Relaxed crystal structures

PbHg8Zn7O16 (C2/m), relaxed in r2SCANh:
{"group": "C2/m", "cell": {"a": 11.351, "b": 13.078, "c": 7.093, "beta": 121.14}, "sites": [["Pb", "2a", 0, 0, 0], ["Hg", "2c", 0, 0, 0.5], ["Hg", "2d", 0, 0.5, 0.5], ["Hg", "4h", 0, 0.2461, 0.5], ["Hg", "8j", 0.2396, 0.3701, 0.4859], ["Zn", "2b", 0, 0.5, 0], ["Zn", "4g", 0, 0.2545, 0], ["Zn", "8j", 0.2408, 0.3719, 0.9951], ["O", "4i", 0.1345, 0, 0.8192], ["O", "4i", 0.3891, 0, 0.1757], ["O", "8j", 0.1068, 0.246, 0.8269], ["O", "8j", 0.1335, 0.3773, 0.1621], ["O", "8j", 0.1582, 0.1422, 0.1897]]}

Hg8Zn7SnO16 (C2/m), relaxed in r2SCANh:
{"group": "C2/m", "cell": {"a": 11.35, "b": 12.596, "c": 7.829, "beta": 128.65}, "sites": [["Hg", "2a", 0, 0, 0], ["Hg", "2b", 0, 0.5, 0], ["Hg", "4g", 0, 0.2496, 0], ["Hg", "8j", 0.2441, 0.3745, 0.0171], ["Zn", "2c", 0, 0, 0.5], ["Zn", "4h", 0, 0.2471, 0.5], ["Zn", "8j", 0.2411, 0.1251, 0.4972], ["Sn", "2d", 0, 0.5, 0.5], ["O", "4i", 0.0713, 0, 0.304], ["O", "4i", 0.3766, 0, 0.5999], ["O", "8j", 0.0986, 0.2486, 0.3204], ["O", "8j", 0.1442, 0.3727, 0.6979], ["O", "8j", 0.1527, 0.1258, 0.6646]]}

Hg8Zn7VO16 (C2/m), relaxed in r2SCANh:
{"group": "C2/m", "cell": {"a": 11.137, "b": 12.557, "c": 7.72, "beta": 128.04}, "sites": [["Hg", "2a", 0, 0, 0], ["Hg", "2b", 0, 0.5, 0], ["Hg", "4g", 0, 0.251, 0], ["Hg", "8j", 0.2432, 0.3762, 0.0097], ["Zn", "2c", 0, 0, 0.5], ["Zn", "4h", 0, 0.2486, 0.5], ["Zn", "8j", 0.2466, 0.1253, 0.4965], ["V", "2d", 0, 0.5, 0.5], ["O", "4i", 0.0873, 0, 0.3148], ["O", "4i", 0.3956, 0, 0.6062], ["O", "8j", 0.0976, 0.2498, 0.3217], ["O", "8j", 0.1444, 0.3765, 0.6897], ["O", "8j", 0.1548, 0.1253, 0.6691]]}

CaHg8Zn7O16 (C2/m), relaxed in r2SCANh:
{"group": "C2/m", "cell": {"a": 11.247, "b": 12.972, "c": 7.107, "beta": 121.7}, "sites": [["Ca", "2a", 0, 0, 0], ["Hg", "2c", 0, 0, 0.5], ["Hg", "2d", 0, 0.5, 0.5], ["Hg", "4h", 0, 0.2479, 0.5], ["Hg", "8j", 0.2441, 0.3723, 0.4917], ["Zn", "2b", 0, 0.5, 0], ["Zn", "4g", 0, 0.2525, 0], ["Zn", "8j", 0.2448, 0.3732, 0.9973], ["O", "4i", 0.1233, 0, 0.8235], ["O", "4i", 0.3905, 0, 0.1743], ["O", "8j", 0.1074, 0.2477, 0.8271], ["O", "8j", 0.1371, 0.3764, 0.1663], ["O", "8j", 0.1516, 0.1355, 0.183]]}

YHg8Zn7O16 (C2/m), relaxed in r2SCANh:
{"group": "C2/m", "cell": {"a": 11.212, "b": 12.919, "c": 7.166, "beta": 121.47}, "sites": [["Y", "2a", 0, 0, 0], ["Hg", "2c", 0, 0, 0.5], ["Hg", "2d", 0, 0.5, 0.5], ["Hg", "4h", 0, 0.2476, 0.5], ["Hg", "8j", 0.2449, 0.3734, 0.4911], ["Zn", "2b", 0, 0.5, 0], ["Zn", "4g", 0, 0.2542, 0], ["Zn", "8j", 0.2417, 0.3719, 0.9955], ["O", "4i", 0.1185, 0, 0.8255], ["O", "4i", 0.3892, 0, 0.1735], ["O", "8j", 0.1076, 0.2468, 0.8278], ["O", "8j", 0.1373, 0.3759, 0.1666], ["O", "8j", 0.1486, 0.1317, 0.1817]]}

MgHg8Zn7O16 (C2/m), relaxed in r2SCANh:
{"group": "C2/m", "cell": {"a": 11.092, "b": 12.811, "c": 7.061, "beta": 121.53}, "sites": [["Mg", "2a", 0, 0, 0], ["Hg", "2c", 0, 0, 0.5], ["Hg", "2d", 0, 0.5, 0.5], ["Hg", "4h", 0, 0.25, 0.5], ["Hg", "8j", 0.2499, 0.1249, 0.4998], ["Zn", "2b", 0, 0.5, 0], ["Zn", "4g", 0, 0.2498, 0], ["Zn", "8j", 0.2497, 0.1249, 0.9999], ["O", "4i", 0.1078, 0, 0.8274], ["O", "4i", 0.3905, 0, 0.1722], ["O", "8j", 0.1094, 0.25, 0.8278], ["O", "8j", 0.1401, 0.1241, 0.1724], ["O", "8j", 0.1407, 0.3748, 0.1725]]}

Hg8Zn7NiO16 (C2/m), relaxed in r2SCANh:
{"group": "C2/m", "cell": {"a": 11.084, "b": 12.792, "c": 7.055, "beta": 121.55}, "sites": [["Hg", "2a", 0, 0, 0], ["Hg", "2b", 0, 0.5, 0], ["Hg", "4g", 0, 0.2495, 0], ["Hg", "8j", 0.2485, 0.3757, 0.9977], ["Zn", "2c", 0, 0, 0.5], ["Zn", "4h", 0, 0.2501, 0.5], ["Zn", "8j", 0.2492, 0.3753, 0.4991], ["Ni", "2d", 0, 0.5, 0.5], ["O", "4i", 0.1095, 0, 0.3283], ["O", "4i", 0.3934, 0, 0.6713], ["O", "8j", 0.1096, 0.2495, 0.328], ["O", "8j", 0.1384, 0.3771, 0.6694], ["O", "8j", 0.1415, 0.1252, 0.6738]]}

CuHg8Zn7O16 (P-1), relaxed in r2SCANh:
{"group": "P-1", "cell": {"a": 6.727, "b": 8.323, "c": 8.568, "alpha": 72.31, "beta": 79.56, "gamma": 66.54}, "sites": [["Cu", "1a", 0, 0, 0], ["Hg", "1d", 0.5, 0, 0], ["Hg", "1g", 0, 0.5, 0.5], ["Hg", "2i", 0.1231, 0.3671, 0.8769], ["Hg", "2i", 0.2502, 0.2514, 0.2478], ["Hg", "2i", 0.3834, 0.1282, 0.6171], ["Zn", "1h", 0.5, 0.5, 0.5], ["Zn", "2i", 0.1177, 0.8744, 0.3761], ["Zn", "2i", 0.2501, 0.751, 0.749], ["Zn", "2i", 0.3771, 0.627, 0.1238], ["O", "2i", 0.0331, 0.1477, 0.3758], ["O", "2i", 0.0915, 0.7409, 0.9945], ["O", "2i", 0.1665, 0.0244, 0.7406], ["O", "2i", 0.2182, 0.6011, 0.3678], ["O", "2i", 0.2721, 0.9041, 0.1235], ["O", "2i", 0.3399, 0.4731, 0.7505], ["O", "2i", 0.3985, 0.7664, 0.5048], ["O", "2i", 0.4683, 0.3553, 0.1208]]}

PbHg8Zn7O16 (C2/m), no spin, relaxed in r2SCANh:
{"group": "C2/m", "cell": {"a": 11.344, "b": 13.073, "c": 7.089, "beta": 121.07}, "sites": [["Pb", "2a", 0, 0, 0], ["Hg", "2c", 0, 0, 0.5], ["Hg", "2d", 0, 0.5, 0.5], ["Hg", "4h", 0, 0.2463, 0.5], ["Hg", "8j", 0.2396, 0.3701, 0.4856], ["Zn", "2b", 0, 0.5, 0], ["Zn", "4g", 0, 0.2545, 0], ["Zn", "8j", 0.2408, 0.3718, 0.9949], ["O", "4i", 0.1343, 0, 0.8191], ["O", "4i", 0.3888, 0, 0.1758], ["O", "8j", 0.1069, 0.2459, 0.8268], ["O", "8j", 0.1334, 0.3774, 0.1618], ["O", "8j", 0.1581, 0.1422, 0.19]]}
